Relaxed structures: Ir(111) on YVO4(100) (zircon structure)

The metal film is strained to fit the substrate, and the learned potential PET-MAD placed it. DFT then relaxed the substrate's upper half and the film's two nearest planes, with the rest of the film rigid.

The substrate's slab alone (48 O, 12 V and 12 Y atoms), relaxed in r2SCAN+rVV10:
72
Lattice="0 7.1046 0 -12.5436 0 0 0 0 29.3272" pbc="T T F"
O -8.239 0.005 5.5
O -1.967 0.005 5.5
O -9.009 3.553 5.5
O -2.737 3.553 5.5
O -10.537 1.301 6.636
O -4.265 1.301 6.636
O -6.709 2.253 6.631
O -0.437 2.253 6.631
O -6.71 4.854 6.63
O -0.438 4.854 6.63
O -10.536 5.805 6.63
O -4.264 5.805 6.63
V -9.393 0.001 6.69
V -3.121 0.001 6.69
V -7.854 3.554 6.689
V -1.582 3.554 6.689
Y -6.311 0.001 6.82
Y -0.039 0.001 6.82
Y -10.937 3.552 6.821
Y -4.665 3.552 6.821
O -8.91 3.553 8.068
O -2.638 3.553 8.068
O -8.335 7.101 8.069
O -2.063 7.101 8.069
O -11.447 3.552 9.008
O -5.176 3.552 9.008
O -12.072 7.104 9.008
O -5.8 7.104 9.008
V -10.976 0 10.316
Y -7.84 0 10.316
V -4.704 0 10.316
Y -1.568 0 10.316
O -9.886 1.311 10.316
O -3.614 1.311 10.316
O -7.362 2.241 10.316
O -1.09 2.241 10.316
Y -9.408 3.552 10.316
V -6.272 3.552 10.316
Y -3.136 3.552 10.316
V 0 3.552 10.316
O -7.362 4.863 10.316
O -1.09 4.863 10.316
O -9.886 5.794 10.316
O -3.614 5.794 10.316
O -12.074 0.004 11.624
O -11.447 3.554 11.625
O -5.175 3.55 11.625
O -5.802 7.101 11.624
O -8.338 0.024 12.554
O -8.908 3.536 12.552
O -2.635 3.577 12.552
O -2.068 7.087 12.552
Y -6.309 0.003 13.802
Y -0.04 0.007 13.803
Y -10.941 3.56 13.808
Y -4.669 3.557 13.807
V -9.396 0.006 13.927
V -3.123 0.005 13.928
O -4.268 1.307 13.948
V -7.86 3.554 13.932
V -1.586 3.559 13.931
O -10.543 5.81 13.946
O -10.533 1.314 14.003
O -6.72 2.248 14.012
O -0.439 2.258 13.957
O -6.711 4.855 13.957
O -0.446 4.865 14.012
O -4.265 5.804 14.009
O -1.977 0.038 15.125
O -2.736 3.529 15.128
O -9.013 3.589 15.126
O -8.255 7.075 15.124

The substrate's slab alone (48 O, 12 V and 12 Y atoms), relaxed in r2SCAN+rVV10:
72
Lattice="0 7.1046 0 -12.5436 0 0 0 0 29.3272" pbc="T T F"
O -8.239 0.005 5.5
O -1.967 0.005 5.5
O -9.009 3.553 5.5
O -2.737 3.553 5.5
O -10.537 1.301 6.636
O -4.265 1.301 6.636
O -6.709 2.253 6.631
O -0.437 2.253 6.631
O -6.71 4.854 6.63
O -0.438 4.854 6.63
O -10.536 5.805 6.63
O -4.264 5.805 6.63
V -9.393 0.001 6.69
V -3.121 0.001 6.69
V -7.854 3.554 6.689
V -1.582 3.554 6.689
Y -6.311 0.001 6.82
Y -0.039 0.001 6.82
Y -10.937 3.552 6.821
Y -4.665 3.552 6.821
O -8.91 3.553 8.068
O -2.638 3.553 8.068
O -8.335 7.101 8.069
O -2.063 7.101 8.069
O -11.447 3.552 9.008
O -5.176 3.552 9.008
O -12.072 7.104 9.008
O -5.8 7.104 9.008
V -10.976 0 10.316
Y -7.84 0 10.316
V -4.704 0 10.316
Y -1.568 0 10.316
O -9.886 1.311 10.316
O -3.614 1.311 10.316
O -7.362 2.241 10.316
O -1.09 2.241 10.316
Y -9.408 3.552 10.316
V -6.272 3.552 10.316
Y -3.136 3.552 10.316
V 0 3.552 10.316
O -7.362 4.863 10.316
O -1.09 4.863 10.316
O -9.886 5.794 10.316
O -3.614 5.794 10.316
O -12.075 0 11.624
O -5.803 0 11.624
O -11.446 3.552 11.625
O -5.174 3.552 11.625
O -8.909 3.554 12.564
O -2.637 3.554 12.564
O -8.339 7.101 12.563
O -2.067 7.101 12.563
Y -10.939 3.552 13.813
Y -4.667 3.552 13.813
Y -6.313 7.104 13.813
Y -0.041 7.104 13.813
V -9.395 -0.001 13.942
V -3.123 -0.001 13.942
V -7.856 3.553 13.945
V -1.584 3.553 13.945
O -10.539 1.3 13.994
O -4.267 1.3 13.994
O -6.712 2.252 14.004
O -0.441 2.252 14.004
O -6.714 4.854 14.004
O -0.442 4.854 14.004
O -10.539 5.805 14
O -4.267 5.805 14
O -8.241 0.002 15.132
O -1.969 0.002 15.132
O -9.015 3.551 15.131
O -2.743 3.551 15.131

The strained film alone (56 Ir atoms), relaxed in r2SCAN+rVV10:
56
Lattice="0 7.1046 0 -12.5436 0 0 0 0 29.3272" pbc="T T F"
Ir -0.663 0.178 17.313
Ir -3.35 0.686 17.313
Ir -6.038 1.193 17.313
Ir -8.726 1.701 17.313
Ir -11.414 2.208 17.313
Ir -1.559 2.716 17.313
Ir -4.246 3.223 17.313
Ir -6.934 3.73 17.313
Ir -9.622 4.238 17.313
Ir -12.31 4.745 17.313
Ir -2.455 5.253 17.313
Ir -5.142 5.76 17.313
Ir -7.83 6.268 17.313
Ir -10.518 6.775 17.313
Ir -4.837 0.19 19.49
Ir -7.525 0.697 19.49
Ir -10.213 1.205 19.49
Ir -0.357 1.712 19.49
Ir -3.045 2.22 19.49
Ir -5.733 2.727 19.49
Ir -8.421 3.235 19.49
Ir -11.108 3.742 19.49
Ir -1.253 4.25 19.49
Ir -3.941 4.757 19.49
Ir -6.629 5.264 19.49
Ir -9.317 5.772 19.49
Ir -12.004 6.279 19.49
Ir -2.149 6.787 19.49
Ir -9.014 0.197 21.667
Ir -11.702 0.705 21.667
Ir -1.846 1.212 21.667
Ir -4.534 1.72 21.667
Ir -7.222 2.227 21.667
Ir -9.91 2.735 21.667
Ir -0.054 3.242 21.667
Ir -2.742 3.75 21.667
Ir -5.43 4.257 21.667
Ir -8.118 4.764 21.667
Ir -10.806 5.272 21.667
Ir -0.95 5.779 21.667
Ir -3.638 6.287 21.667
Ir -6.326 6.794 21.667
Ir -0.652 0.197 23.88
Ir -3.34 0.705 23.88
Ir -6.027 1.212 23.88
Ir -8.715 1.72 23.88
Ir -11.403 2.227 23.88
Ir -1.548 2.735 23.88
Ir -4.236 3.242 23.88
Ir -6.923 3.75 23.88
Ir -9.611 4.257 23.88
Ir -12.299 4.764 23.88
Ir -2.444 5.272 23.88
Ir -5.131 5.779 23.88
Ir -7.819 6.287 23.88
Ir -10.507 6.794 23.88
